Relaxed structures: P-3m1 CaMg2As2(0001) on I-42d CuGaS2(110)

7 cells of CaMg2As2(0001) on 3 of CuGaS2(110), with [1-100] along [1-10]; the film is strained by +3.4% and −0.1% in the plane and −0.8% along its normal. The learned potential PET-MAD placed the film on the substrate, for up to three pairs of terminations. DFT then relaxed up to 6 Å on each side of the interface, with the rest of the substrate held and the rest of the film rigid, and the same atoms of each slab alone.

The interface (42 As, 21 Ca, 36 Cu, 36 Ga, 42 Mg and 72 S atoms), relaxed in r2SCAN+rVV10:
249
Lattice="4.3727 6.0972 0 -14.9392 6.0972 0 0 0 56" pbc="T T F"
S -3.189 2.336 7.038
S -11.691 8.434 7.038
S -5.254 8.434 7.038
S -7.486 5.406 7.362
S -1.048 5.406 7.362
S -9.55 11.504 7.362
Cu -7.807 3.237 7.891
Cu -1.369 3.237 7.891
Ga -12.011 6.47 7.883
Ga -5.573 6.471 7.883
Ga 0.864 6.471 7.883
Cu -9.871 9.334 7.891
Cu -4.084 2.87 9.059
Cu -12.586 8.968 9.059
Cu -6.149 8.968 9.059
S -10.68 5.25 9.237
S -4.242 5.25 9.237
S 2.195 5.25 9.237
Ga -8.563 6.092 9.235
Ga -2.126 6.092 9.235
Ga 4.312 6.092 9.235
S 0.088 2.283 9.27
S -8.414 8.38 9.27
S -1.976 8.38 9.27
S -3.174 2.287 11.104
Ga -7.451 3.061 11.114
Ga -1.013 3.061 11.114
S -7.455 5.346 11.121
S -1.018 5.346 11.121
Cu -11.732 6.092 11.099
Cu -5.294 6.093 11.099
Cu 1.143 6.093 11.099
S -11.676 8.384 11.104
S -5.239 8.384 11.104
Ga -9.515 9.158 11.114
S -9.52 11.443 11.121
Cu 0 0 12.99
S 0.029 2.285 12.992
Ga -4.251 3.049 12.99
Ga 2.186 3.049 12.99
S -10.657 5.336 12.988
S -4.219 5.337 12.988
S 2.218 5.337 12.988
Cu -8.502 6.097 12.99
Cu -2.065 6.097 12.99
S -8.472 8.382 12.992
S -2.035 8.382 12.992
Ga -6.316 9.146 12.99
S -3.187 2.288 14.867
Cu -7.47 3.049 14.866
Cu -1.032 3.049 14.866
S -7.44 5.334 14.864
S -1.003 5.334 14.864
Ga -11.721 6.097 14.866
Ga -5.283 6.097 14.866
Ga 1.154 6.097 14.866
S -11.689 8.385 14.867
S -5.252 8.385 14.867
Cu -9.534 9.146 14.866
S -9.505 11.431 14.864
Ga 0 0 16.741
S 0.031 2.288 16.74
Cu -4.251 3.049 16.741
Cu 2.186 3.049 16.741
S -10.659 5.334 16.743
S -4.221 5.334 16.743
S 2.216 5.334 16.743
Ga -8.502 6.097 16.741
Ga -2.065 6.097 16.741
S -8.47 8.385 16.74
S -2.033 8.385 16.74
Cu -6.316 9.146 16.741
S -3.189 2.285 18.615
Ga -7.47 3.049 18.617
Ga -1.032 3.049 18.617
S -7.438 5.337 18.619
S -1.001 5.337 18.619
Cu -11.721 6.097 18.617
Cu -5.283 6.097 18.617
Cu 1.154 6.097 18.617
S -11.691 8.382 18.615
S -5.254 8.382 18.615
Ga -9.534 9.146 18.617
S -9.503 11.434 18.619
Cu 0 0 20.493
S 0.029 2.285 20.495
Ga -4.251 3.049 20.493
Ga 2.186 3.049 20.493
S -10.657 5.336 20.491
S -4.219 5.337 20.491
S 2.218 5.337 20.491
Cu -8.502 6.097 20.493
Cu -2.065 6.097 20.493
S -8.472 8.382 20.495
S -2.035 8.382 20.495
Ga -6.316 9.146 20.493
S -3.187 2.288 22.37
Cu -7.47 3.049 22.369
Cu -1.032 3.049 22.369
S -7.44 5.334 22.367
S -1.003 5.334 22.367
Ga -11.721 6.097 22.369
Ga -5.283 6.097 22.369
Ga 1.154 6.097 22.369
S -11.689 8.385 22.37
S -5.252 8.385 22.37
Cu -9.534 9.146 22.369
S -9.505 11.431 22.367
Ga -0.011 0.022 24.213
S -10.64 5.325 24.206
S -4.183 5.285 24.193
S 2.227 5.316 24.24
S -8.483 8.366 24.207
S -1.972 8.379 24.179
Cu -6.357 9.155 24.217
S 0.004 2.313 24.256
Ga -8.479 6.081 24.28
Ga -2.046 6.101 24.265
Cu -12.745 9.109 24.309
Cu -4.176 2.995 24.36
Cu -5.368 6.115 25.941
S -5.237 8.364 26.022
Ga -3.116 9.139 25.974
S -9.44 11.411 26.047
Ga -1.154 3.113 26.088
Cu -11.678 6.1 26.053
Cu 1.237 6.143 26.103
Ga -9.499 9.124 26.098
S -7.464 5.317 26.195
S -0.935 5.382 26.164
S -11.657 8.365 26.217
S -3.269 2.3 26.367
Cu 4.018 6.171 27.422
S -4.089 5.463 27.691
S 0.045 2.234 27.829
S -8.26 8.26 27.798
S -10.685 5.209 27.862
S -2.182 8.411 27.907
S 2.135 5.289 28.062
Ga -12.723 9.09 28.142
Ga -6.039 9.057 28.053
Ga -4.545 3.373 28.23
Cu -1.858 6.041 28.239
Cu -8.631 6.059 28.332
Mg 0.728 6.764 29.68
Mg -7.584 3.839 29.797
Mg -3.985 5.852 30.028
Mg -11.388 6.202 29.968
Mg -0.332 2.972 30.12
Mg -11.104 11.056 30.111
Mg -7.889 8.365 30.194
As -5.194 8.222 30.367
As -1.297 5.409 30.603
As -12.458 8.707 30.567
As -5.043 3.502 30.75
As -8.81 6.06 30.854
As -8.687 10.633 31.077
As -1.599 1.008 31.213
Ca -6.416 5.964 32.534
Ca -2.135 7.649 32.532
Ca -6.016 10.288 32.543
Ca -2.701 3.339 32.561
Ca 1.274 5.111 32.65
Ca -13.993 6.786 32.623
Ca -10.043 8.55 32.614
As -0.133 3.067 34.336
As -7.778 3.892 34.289
As -3.789 5.683 34.267
As -11.434 6.537 34.345
As -7.42 8.26 34.33
As 0.214 7.409 34.365
As -11.094 10.872 34.365
Mg -1.614 0.996 35.136
Mg -5.258 3.609 35.136
Mg -1.25 5.351 35.136
Mg -8.901 6.222 35.136
Mg -4.893 7.964 35.136
Mg -12.545 8.835 35.136
Mg -8.537 10.577 35.136
Mg -0.14 3.048 37.034
Mg -7.792 3.918 37.034
Mg -3.784 5.661 37.034
Mg -11.436 6.532 37.034
Mg 0.224 7.403 37.034
Mg -7.428 8.274 37.034
Mg -11.071 10.887 37.034
As -1.613 0.996 37.844
As -5.256 3.609 37.844
As -1.248 5.352 37.844
As -8.9 6.223 37.844
As -4.892 7.965 37.844
As -12.544 8.836 37.844
As -8.536 10.578 37.844
Ca -2.699 3.328 39.606
Ca 1.309 5.07 39.606
Ca -6.342 5.941 39.606
Ca -13.994 6.812 39.606
Ca -2.334 7.683 39.606
Ca -9.986 8.554 39.606
Ca -5.978 10.296 39.606
As -0.143 3.047 41.369
As -7.795 3.918 41.369
As -3.787 5.66 41.369
As -11.438 6.531 41.369
As 0.221 7.402 41.369
As -7.43 8.273 41.369
As -11.074 10.886 41.369
Mg -1.614 0.996 42.177
Mg -5.258 3.609 42.177
Mg -1.25 5.351 42.177
Mg -8.901 6.222 42.177
Mg -4.893 7.964 42.177
Mg -12.545 8.835 42.177
Mg -8.537 10.577 42.177
Mg -0.14 3.048 44.075
Mg -7.792 3.918 44.075
Mg -3.784 5.661 44.075
Mg -11.436 6.532 44.075
Mg 0.224 7.403 44.075
Mg -7.428 8.274 44.075
Mg -11.071 10.887 44.075
As -1.61 0.999 44.882
As -5.254 3.612 44.882
As -1.245 5.354 44.882
As -8.897 6.225 44.882
As -4.889 7.967 44.882
As -12.541 8.838 44.882
As -8.533 10.58 44.882
Ca -2.697 3.325 46.603
Ca 1.311 5.067 46.603
Ca -6.34 5.938 46.603
Ca -13.992 6.809 46.603
Ca -2.332 7.681 46.603
Ca -9.984 8.552 46.603
Ca -5.976 10.294 46.603
As -0.13 3.062 48.425
As -7.782 3.933 48.425
As -3.774 5.675 48.425
As -11.426 6.546 48.425
As 0.234 7.417 48.425
As -7.418 8.288 48.425
As -11.061 10.901 48.425
Mg -1.604 1.011 49
Mg -5.247 3.624 49
Mg -1.239 5.366 49
Mg -8.891 6.237 49
Mg -4.883 7.979 49
Mg -12.535 8.85 49
Mg -8.527 10.592 49

The strained slab of P-3m1 CaMg2As2(0001) alone (42 As, 21 Ca and 42 Mg atoms), relaxed in r2SCAN+rVV10:
105
Lattice="4.3727 6.0972 0 -14.9392 6.0972 0 0 0 32" pbc="T T F"
Mg -0.156 3.038 6.604
Mg -7.808 3.91 6.605
Mg -3.801 5.649 6.606
Mg -11.451 6.523 6.605
Mg 0.207 7.394 6.604
Mg -7.443 8.266 6.605
Mg -11.088 10.878 6.605
As -1.626 0.987 7.189
As -5.27 3.598 7.188
As -1.262 5.341 7.189
As -8.911 6.213 7.189
As -4.905 7.953 7.189
As -12.558 8.825 7.19
As -8.549 10.568 7.188
Ca -2.7 3.33 9.003
Ca 1.308 5.074 9.005
Ca -6.343 5.945 9.004
Ca -13.995 6.814 9.003
Ca -2.336 7.686 9.005
Ca -9.988 8.558 9.005
Ca -5.976 10.3 9.005
As -0.144 3.049 10.725
As -7.796 3.92 10.726
As -3.788 5.662 10.726
As -11.44 6.533 10.725
As 0.22 7.404 10.725
As -7.432 8.275 10.725
As -11.075 10.888 10.725
Mg -1.613 1 11.531
Mg -5.257 3.613 11.531
Mg -1.249 5.355 11.531
Mg -8.901 6.226 11.531
Mg -4.893 7.969 11.531
Mg -12.544 8.84 11.531
Mg -8.536 10.582 11.531
Mg -0.14 3.052 13.43
Mg -7.792 3.923 13.43
Mg -3.783 5.665 13.43
Mg -11.435 6.536 13.43
Mg 0.225 7.407 13.43
Mg -7.427 8.278 13.43
Mg -11.071 10.891 13.43
As -1.612 1.001 14.239
As -5.256 3.614 14.239
As -1.248 5.356 14.239
As -8.899 6.227 14.239
As -4.891 7.969 14.239
As -12.543 8.84 14.239
As -8.535 10.582 14.239
Ca -2.698 3.332 16.002
Ca 1.31 5.074 16.002
Ca -6.342 5.946 16.002
Ca -13.994 6.816 16.002
Ca -2.333 7.688 16.002
Ca -9.985 8.559 16.002
Ca -5.977 10.301 16.002
As -0.142 3.051 17.764
As -7.794 3.922 17.764
As -3.786 5.664 17.764
As -11.438 6.535 17.764
As 0.222 7.406 17.764
As -7.43 8.277 17.764
As -11.073 10.89 17.764
Mg -1.613 1 18.572
Mg -5.257 3.613 18.572
Mg -1.249 5.355 18.572
Mg -8.901 6.226 18.572
Mg -4.893 7.969 18.572
Mg -12.544 8.84 18.572
Mg -8.536 10.582 18.572
Mg -0.14 3.052 20.471
Mg -7.792 3.923 20.471
Mg -3.783 5.665 20.471
Mg -11.435 6.536 20.471
Mg 0.225 7.407 20.471
Mg -7.427 8.278 20.471
Mg -11.071 10.891 20.471
As -1.609 1.003 21.278
As -5.253 3.616 21.278
As -1.245 5.358 21.278
As -8.897 6.229 21.278
As -4.888 7.971 21.278
As -12.54 8.842 21.278
As -8.532 10.585 21.278
Ca -2.696 3.33 22.998
Ca 1.312 5.072 22.998
Ca -6.34 5.943 22.998
Ca -13.992 6.814 22.998
Ca -2.331 7.685 22.998
Ca -9.983 8.556 22.998
Ca -5.975 10.298 22.998
As -0.13 3.066 24.82
As -7.782 3.937 24.82
As -3.773 5.679 24.82
As -11.425 6.55 24.82
As 0.235 7.421 24.82
As -7.417 8.292 24.82
As -11.061 10.905 24.82
Mg -1.603 1.015 25.396
Mg -5.247 3.628 25.396
Mg -1.239 5.37 25.396
Mg -8.89 6.241 25.396
Mg -4.882 7.983 25.396
Mg -12.534 8.854 25.396
Mg -8.526 10.597 25.396
